Relaxed structures from a DFT study of Ta(CH3O)(NH3) adsorbed on N-terminated ε-TaN(10-11)

They can include metastable forms and reference structures, such as a clean host or a free molecule. Learned potentials proposed many of the starting structures, and made any amorphous part.

A slab (CH6N49OTa49), relaxed in rev-vdW-DF2 with the first 56 atoms held:
106
Lattice="10.7408 0 0 0 10.4199 0 0 0 27.5" pbc="T T F"
N 3.712 1.023 6
N 9.083 3.628 6
N 3.712 6.233 6
N 9.083 8.838 6
Ta 5.541 0 6.553
Ta 0.17 2.605 6.553
Ta 5.541 5.21 6.553
Ta 0.17 7.815 6.553
Ta 2.224 0 6.961
N 7.594 0.559 6.961
Ta 7.594 2.605 6.961
N 2.224 3.164 6.961
Ta 2.224 5.21 6.961
N 7.594 5.769 6.961
Ta 7.594 7.815 6.961
N 2.224 8.374 6.961
Ta 9.648 0 7.369
Ta 4.277 2.605 7.369
Ta 9.648 5.21 7.369
Ta 4.277 7.815 7.369
N 0.735 1.023 7.922
N 6.106 3.628 7.922
N 0.735 6.233 7.922
N 6.106 8.838 7.922
N 5.292 1.023 8.447
N 10.662 3.628 8.447
N 5.292 6.233 8.447
N 10.662 8.838 8.447
Ta 7.12 0 9
Ta 1.75 2.605 9
Ta 7.12 5.21 9
Ta 1.75 7.815 9
Ta 3.803 0 9.408
N 9.174 0.559 9.408
Ta 9.174 2.605 9.408
N 3.803 3.164 9.408
Ta 3.803 5.21 9.408
N 9.174 5.769 9.408
Ta 9.174 7.815 9.408
N 3.803 8.374 9.408
Ta 0.486 0 9.816
Ta 5.857 2.605 9.816
Ta 0.486 5.21 9.816
Ta 5.857 7.815 9.816
N 2.315 1.023 10.369
N 7.685 3.628 10.369
N 2.315 6.233 10.369
N 7.685 8.838 10.369
N 6.872 1.023 10.894
N 1.501 3.628 10.894
N 6.872 6.233 10.894
N 1.501 8.838 10.894
Ta 8.7 0 11.447
Ta 3.33 2.605 11.447
Ta 8.7 5.21 11.447
Ta 3.33 7.815 11.447
Ta 0.025 2.582 11.849
N 0.007 5.758 11.848
Ta 0.015 7.8 11.85
N 0.01 0.543 11.858
N 5.383 3.167 11.86
Ta 5.392 5.207 11.863
N 5.391 8.376 11.851
Ta 5.39 10.411 11.858
Ta 2.065 0.007 12.264
Ta 7.441 2.604 12.268
Ta 2.057 5.203 12.259
Ta 7.446 7.808 12.284
N 3.901 1.027 12.805
N 9.282 3.614 12.787
N 3.884 6.234 12.787
N 9.272 8.83 12.802
N 8.41 0.998 13.334
N 3.043 3.614 13.34
N 8.425 6.191 13.336
N 3.03 8.831 13.33
Ta 4.97 2.64 13.942
Ta 10.349 5.197 13.919
Ta 4.896 7.859 13.903
Ta 10.36 10.41 13.937
Ta 6.85 0.047 14.286
N 1.632 0.586 14.324
Ta 1.498 2.599 14.273
N 7.024 3.179 14.342
Ta 6.908 5.198 14.314
N 1.618 5.763 14.338
Ta 1.499 7.788 14.261
N 7 8.429 14.345
Ta 3.72 0.04 14.604
Ta 9.093 2.63 14.593
Ta 3.687 5.26 14.581
Ta 9.087 7.772 14.671
N 0.052 8.784 15.143
N 5.365 1.02 15.171
N 0.006 3.574 15.168
N 5.302 6.247 15.341
Ta 6.625 7.436 16.14
O 8.518 7.996 16.742
H 10.284 8.565 17.635
C 9.418 7.921 17.845
H 9.766 6.883 17.982
H 6.012 5.59 18.091
N 6.173 6.593 18.25
H 5.312 6.98 18.653
H 8.91 8.274 18.759
H 6.913 6.676 18.954

A slab (CH6N49OTa49), relaxed in rev-vdW-DF2 with the first 56 atoms held:
106
Lattice="10.7408 0 0 0 10.4199 0 0 0 27.5" pbc="T T F"
N 3.712 1.023 6
N 9.083 3.628 6
N 3.712 6.233 6
N 9.083 8.838 6
Ta 5.541 0 6.553
Ta 0.17 2.605 6.553
Ta 5.541 5.21 6.553
Ta 0.17 7.815 6.553
Ta 2.224 0 6.961
N 7.594 0.559 6.961
Ta 7.594 2.605 6.961
N 2.224 3.164 6.961
Ta 2.224 5.21 6.961
N 7.594 5.769 6.961
Ta 7.594 7.815 6.961
N 2.224 8.374 6.961
Ta 9.648 0 7.369
Ta 4.277 2.605 7.369
Ta 9.648 5.21 7.369
Ta 4.277 7.815 7.369
N 0.735 1.023 7.922
N 6.106 3.628 7.922
N 0.735 6.233 7.922
N 6.106 8.838 7.922
N 5.292 1.023 8.447
N 10.662 3.628 8.447
N 5.292 6.233 8.447
N 10.662 8.838 8.447
Ta 7.12 0 9
Ta 1.75 2.605 9
Ta 7.12 5.21 9
Ta 1.75 7.815 9
Ta 3.803 0 9.408
N 9.174 0.559 9.408
Ta 9.174 2.605 9.408
N 3.803 3.164 9.408
Ta 3.803 5.21 9.408
N 9.174 5.769 9.408
Ta 9.174 7.815 9.408
N 3.803 8.374 9.408
Ta 0.486 0 9.816
Ta 5.857 2.605 9.816
Ta 0.486 5.21 9.816
Ta 5.857 7.815 9.816
N 2.315 1.023 10.369
N 7.685 3.628 10.369
N 2.315 6.233 10.369
N 7.685 8.838 10.369
N 6.872 1.023 10.894
N 1.501 3.628 10.894
N 6.872 6.233 10.894
N 1.501 8.838 10.894
Ta 8.7 0 11.447
Ta 3.33 2.605 11.447
Ta 8.7 5.21 11.447
Ta 3.33 7.815 11.447
N 5.386 3.168 11.838
Ta 5.383 5.204 11.846
Ta 0.028 7.789 11.849
N 0.013 0.557 11.854
Ta 0.009 2.599 11.86
N 0.011 5.75 11.864
N 5.384 8.369 11.859
Ta 5.395 10.41 11.86
Ta 7.438 2.597 12.27
Ta 2.061 5.211 12.271
Ta 7.444 7.816 12.264
Ta 2.067 10.417 12.272
N 3.9 1.026 12.793
N 9.254 3.628 12.807
N 3.898 6.234 12.808
N 9.291 8.825 12.786
N 8.439 0.98 13.339
N 3.02 3.613 13.341
N 8.418 6.215 13.318
N 3.051 8.826 13.35
Ta 4.904 2.664 13.883
Ta 10.34 5.184 13.945
Ta 4.975 7.845 13.941
Ta 10.367 10.395 13.926
Ta 6.867 5.242 14.236
N 1.645 0.572 14.336
Ta 1.476 2.582 14.287
N 6.951 3.194 14.283
N 1.621 5.784 14.326
Ta 1.514 7.796 14.274
N 7.027 8.389 14.333
Ta 6.912 10.402 14.271
Ta 3.76 0.058 14.588
Ta 3.725 5.239 14.604
Ta 9.103 7.835 14.592
Ta 9.039 2.553 14.689
N 10.726 3.54 15.175
N 5.399 6.208 15.168
N 0.017 8.771 15.164
N 5.418 1.074 15.284
Ta 6.634 2.387 16.249
H 6.263 5.156 17
N 6.782 4.367 17.424
H 7.764 4.66 17.51
O 6.897 1.439 17.866
H 6.408 4.206 18.368
H 6.625 9.883 18.386
H 8.315 0.064 18.458
C 7.261 0.327 18.644
H 7.13 0.558 19.713

A slab (CH6N49OTa49), relaxed in rev-vdW-DF2 with the first 56 atoms held:
106
Lattice="10.7408 0 0 0 10.4199 0 0 0 27.5" pbc="T T F"
N 3.712 1.023 6
N 9.083 3.628 6
N 3.712 6.233 6
N 9.083 8.838 6
Ta 5.541 0 6.553
Ta 0.17 2.605 6.553
Ta 5.541 5.21 6.553
Ta 0.17 7.815 6.553
Ta 2.224 0 6.961
N 7.594 0.559 6.961
Ta 7.594 2.605 6.961
N 2.224 3.164 6.961
Ta 2.224 5.21 6.961
N 7.594 5.769 6.961
Ta 7.594 7.815 6.961
N 2.224 8.374 6.961
Ta 9.648 0 7.369
Ta 4.277 2.605 7.369
Ta 9.648 5.21 7.369
Ta 4.277 7.815 7.369
N 0.735 1.023 7.922
N 6.106 3.628 7.922
N 0.735 6.233 7.922
N 6.106 8.838 7.922
N 5.292 1.023 8.447
N 10.662 3.628 8.447
N 5.292 6.233 8.447
N 10.662 8.838 8.447
Ta 7.12 0 9
Ta 1.75 2.605 9
Ta 7.12 5.21 9
Ta 1.75 7.815 9
Ta 3.803 0 9.408
N 9.174 0.559 9.408
Ta 9.174 2.605 9.408
N 3.803 3.164 9.408
Ta 3.803 5.21 9.408
N 9.174 5.769 9.408
Ta 9.174 7.815 9.408
N 3.803 8.374 9.408
Ta 0.486 0 9.816
Ta 5.857 2.605 9.816
Ta 0.486 5.21 9.816
Ta 5.857 7.815 9.816
N 2.315 1.023 10.369
N 7.685 3.628 10.369
N 2.315 6.233 10.369
N 7.685 8.838 10.369
N 6.872 1.023 10.894
N 1.501 3.628 10.894
N 6.872 6.233 10.894
N 1.501 8.838 10.894
Ta 8.7 0 11.447
Ta 3.33 2.605 11.447
Ta 8.7 5.21 11.447
Ta 3.33 7.815 11.447
Ta 0.025 2.582 11.849
N 0.007 5.758 11.848
Ta 0.015 7.8 11.85
N 0.01 0.543 11.858
N 5.383 3.167 11.86
Ta 5.392 5.207 11.863
N 5.391 8.376 11.851
Ta 5.39 10.411 11.858
Ta 2.065 0.007 12.264
Ta 7.441 2.604 12.268
Ta 2.057 5.202 12.259
Ta 7.446 7.808 12.284
N 3.901 1.027 12.805
N 9.282 3.614 12.787
N 3.884 6.234 12.787
N 9.273 8.83 12.802
N 8.409 0.998 13.334
N 3.043 3.614 13.339
N 8.425 6.191 13.336
N 3.03 8.831 13.33
Ta 4.97 2.64 13.941
Ta 10.349 5.197 13.919
Ta 4.896 7.859 13.904
Ta 10.36 10.41 13.937
Ta 6.85 0.046 14.286
N 1.632 0.586 14.324
Ta 1.498 2.599 14.273
N 7.024 3.179 14.342
Ta 6.907 5.198 14.315
N 1.618 5.763 14.338
Ta 1.5 7.788 14.261
N 7.001 8.429 14.346
Ta 3.72 0.04 14.604
Ta 9.093 2.63 14.593
Ta 3.687 5.26 14.581
Ta 9.088 7.772 14.67
N 0.053 8.784 15.143
N 5.365 1.02 15.17
N 0.006 3.574 15.168
N 5.301 6.247 15.343
Ta 6.624 7.437 16.139
O 8.52 7.985 16.744
H 10.3 8.509 17.638
C 9.424 7.875 17.84
H 9.755 6.83 17.959
H 6.181 5.594 18.148
N 6.151 6.617 18.253
H 5.198 6.864 18.542
H 8.927 8.221 18.763
H 6.785 6.867 19.016

A slab (CH6N49OTa49), relaxed in rev-vdW-DF2 with the first 56 atoms held:
106
Lattice="10.7408 0 0 0 10.4199 0 0 0 27.5" pbc="T T F"
N 3.712 1.023 6
N 9.083 3.628 6
N 3.712 6.233 6
N 9.083 8.838 6
Ta 5.541 0 6.553
Ta 0.17 2.605 6.553
Ta 5.541 5.21 6.553
Ta 0.17 7.815 6.553
Ta 2.224 0 6.961
N 7.594 0.559 6.961
Ta 7.594 2.605 6.961
N 2.224 3.164 6.961
Ta 2.224 5.21 6.961
N 7.594 5.769 6.961
Ta 7.594 7.815 6.961
N 2.224 8.374 6.961
Ta 9.648 0 7.369
Ta 4.277 2.605 7.369
Ta 9.648 5.21 7.369
Ta 4.277 7.815 7.369
N 0.735 1.023 7.922
N 6.106 3.628 7.922
N 0.735 6.233 7.922
N 6.106 8.838 7.922
N 5.292 1.023 8.447
N 10.662 3.628 8.447
N 5.292 6.233 8.447
N 10.662 8.838 8.447
Ta 7.12 0 9
Ta 1.75 2.605 9
Ta 7.12 5.21 9
Ta 1.75 7.815 9
Ta 3.803 0 9.408
N 9.174 0.559 9.408
Ta 9.174 2.605 9.408
N 3.803 3.164 9.408
Ta 3.803 5.21 9.408
N 9.174 5.769 9.408
Ta 9.174 7.815 9.408
N 3.803 8.374 9.408
Ta 0.486 0 9.816
Ta 5.857 2.605 9.816
Ta 0.486 5.21 9.816
Ta 5.857 7.815 9.816
N 2.315 1.023 10.369
N 7.685 3.628 10.369
N 2.315 6.233 10.369
N 7.685 8.838 10.369
N 6.872 1.023 10.894
N 1.501 3.628 10.894
N 6.872 6.233 10.894
N 1.501 8.838 10.894
Ta 8.7 0 11.447
Ta 3.33 2.605 11.447
Ta 8.7 5.21 11.447
Ta 3.33 7.815 11.447
N 0.018 5.774 11.839
Ta 5.398 10.395 11.848
N 0.012 0.554 11.858
Ta 0.023 2.596 11.861
N 5.381 3.161 11.856
Ta 5.381 5.202 11.857
Ta 0.016 7.808 11.851
N 5.381 8.356 11.862
Ta 7.434 2.603 12.273
Ta 2.07 5.203 12.271
Ta 7.432 7.818 12.268
Ta 2.073 10.417 12.263
N 3.92 1.008 12.785
N 9.267 3.632 12.791
N 3.89 6.231 12.803
N 9.266 8.838 12.805
N 8.418 1.013 13.348
N 3.066 3.584 13.338
N 8.397 6.223 13.335
N 3.045 8.817 13.329
Ta 10.335 0.038 13.939
Ta 4.987 2.583 13.929
Ta 10.28 5.262 13.89
Ta 4.974 7.79 13.94
N 1.652 0.566 14.328
Ta 1.545 2.572 14.267
N 7.015 3.175 14.338
Ta 6.866 5.185 14.285
N 1.603 5.804 14.294
Ta 1.483 7.863 14.259
N 6.992 8.392 14.325
Ta 6.882 10.403 14.274
Ta 3.733 0.024 14.59
Ta 9.13 2.666 14.59
Ta 9.092 7.848 14.605
Ta 3.699 5.161 14.679
N 5.387 0.958 15.167
N 5.373 6.144 15.168
N 0.009 8.833 15.159
N 0.044 3.663 15.305
Ta 1.206 5.098 16.192
O 1.28 6.482 17.49
H 2.413 3.067 17.567
H 0.401 8.329 17.713
H 0.801 2.793 17.834
N 1.529 3.518 17.829
C 1.059 7.634 18.261
H 2.022 8.136 18.457
H 1.628 3.9 18.775
H 0.59 7.365 19.223

A slab (CH6N49OTa49), relaxed in rev-vdW-DF2 with the first 56 atoms held:
106
Lattice="10.7408 0 0 0 10.4199 0 0 0 27.5" pbc="T T F"
N 3.712 1.023 6
N 9.083 3.628 6
N 3.712 6.233 6
N 9.083 8.838 6
Ta 5.541 0 6.553
Ta 0.17 2.605 6.553
Ta 5.541 5.21 6.553
Ta 0.17 7.815 6.553
Ta 2.224 0 6.961
N 7.594 0.559 6.961
Ta 7.594 2.605 6.961
N 2.224 3.164 6.961
Ta 2.224 5.21 6.961
N 7.594 5.769 6.961
Ta 7.594 7.815 6.961
N 2.224 8.374 6.961
Ta 9.648 0 7.369
Ta 4.277 2.605 7.369
Ta 9.648 5.21 7.369
Ta 4.277 7.815 7.369
N 0.735 1.023 7.922
N 6.106 3.628 7.922
N 0.735 6.233 7.922
N 6.106 8.838 7.922
N 5.292 1.023 8.447
N 10.662 3.628 8.447
N 5.292 6.233 8.447
N 10.662 8.838 8.447
Ta 7.12 0 9
Ta 1.75 2.605 9
Ta 7.12 5.21 9
Ta 1.75 7.815 9
Ta 3.803 0 9.408
N 9.174 0.559 9.408
Ta 9.174 2.605 9.408
N 3.803 3.164 9.408
Ta 3.803 5.21 9.408
N 9.174 5.769 9.408
Ta 9.174 7.815 9.408
N 3.803 8.374 9.408
Ta 0.486 0 9.816
Ta 5.857 2.605 9.816
Ta 0.486 5.21 9.816
Ta 5.857 7.815 9.816
N 2.315 1.023 10.369
N 7.685 3.628 10.369
N 2.315 6.233 10.369
N 7.685 8.838 10.369
N 6.872 1.023 10.894
N 1.501 3.628 10.894
N 6.872 6.233 10.894
N 1.501 8.838 10.894
Ta 8.7 0 11.447
Ta 3.33 2.605 11.447
Ta 8.7 5.21 11.447
Ta 3.33 7.815 11.447
N 0.016 5.773 11.838
Ta 0.013 7.809 11.846
Ta 5.398 10.394 11.849
N 0.013 0.554 11.859
Ta 0.025 2.595 11.86
N 5.384 3.162 11.854
Ta 5.38 5.205 11.86
N 5.381 8.355 11.864
Ta 2.074 0.001 12.264
Ta 7.438 2.602 12.272
Ta 2.067 5.202 12.27
Ta 7.431 7.816 12.271
N 3.92 1.01 12.786
N 9.271 3.631 12.793
N 3.884 6.233 12.807
N 9.268 8.839 12.808
N 8.422 1.012 13.35
N 3.069 3.585 13.339
N 8.39 6.218 13.341
N 3.048 8.82 13.318
Ta 10.346 0.03 13.941
Ta 4.997 2.58 13.926
Ta 10.274 5.269 13.883
Ta 4.97 7.789 13.945
Ta 1.496 7.847 14.236
N 1.656 0.575 14.333
Ta 1.541 2.587 14.271
N 7.016 3.177 14.336
Ta 6.846 5.187 14.287
N 1.58 5.799 14.284
N 6.992 8.389 14.326
Ta 6.884 10.401 14.274
Ta 3.733 0.02 14.592
Ta 9.131 2.664 14.588
Ta 9.095 7.844 14.604
Ta 3.669 5.158 14.688
N 5.387 0.956 15.164
N 5.356 6.145 15.175
N 0.028 8.813 15.168
N 0.049 3.68 15.284
Ta 1.268 4.99 16.249
H 0.894 7.76 16.999
N 1.414 6.972 17.422
H 2.395 7.267 17.506
O 1.554 4.045 17.863
H 1.364 2.068 18.415
H 3.034 2.726 18.43
H 1.042 6.811 18.366
C 1.978 2.956 18.643
H 1.87 3.196 19.713
